Relaxed point defects in InGa2As3 (Cc)

Each is one defect in a periodic cell, named by the atoms that it adds and removes. Nearby atoms may have rearranged, and its site needn't be the most stable one. Unless it was free, the lattice is the bulk crystal's, which may come from another functional.

Ca in place of one In atom (As24CaGa16In7, charge -1), relaxed in r2SCAN+rVV10:
48
Lattice="-5.8799 6.1463 6.6746 -5.8799 -6.1463 6.6746 8.2909 6.1463 6.6838" pbc="T T T"
In -1.2 -1.084 3.316
As -2.403 1.135 4.061
As 1.117 2.936 4.189
Ga 1.207 2.984 6.649
Ca -5.768 -5.053 6.68
In -2.422 1.046 6.655
Ga -2.267 5.109 6.721
Ga 4.737 5.104 6.657
As -3.578 -1.18 7.406
As 0.042 4.963 7.428
As 7.004 4.959 7.419
As 0.05 1.004 7.499
As -3.596 3.207 7.545
As 3.501 3.186 7.507
Ga 0.025 1.029 9.941
Ga -7.094 -2.994 10.007
In -3.514 -1.07 10.012
Ga -7.04 1.019 10.036
Ga -3.514 3.123 10.01
Ga 3.567 3.105 9.962
In 0.041 5.082 10.036
Ga 3.573 7.166 10.007
Ga -3.436 7.167 10.055
As 2.321 1.155 10.622
As -4.722 1.135 10.766
As -1.135 7.29 10.819
As -8.143 -0.991 10.938
As -1.045 -0.995 10.871
As -8.307 2.936 10.901
As -1.217 2.941 10.878
As -4.597 5.147 10.88
As 2.511 5.128 10.903
As 2.346 9.099 10.898
Ga -4.677 5.155 13.333
In -4.682 1.049 13.372
Ga -8.165 3.006 13.376
Ga -1.168 3.042 13.354
Ga 2.376 5.1 13.371
In -1.075 7.2 13.417
Ga 2.369 9.177 13.38
As -2.372 5.024 14.074
As -2.22 0.996 14.225
As -5.871 3.22 14.224
As -9.081 0.984 14.326
As 1.067 3.271 14.267
As 1.383 7.141 14.272
Ga -5.83 3.125 16.693
In -2.315 5.107 16.681
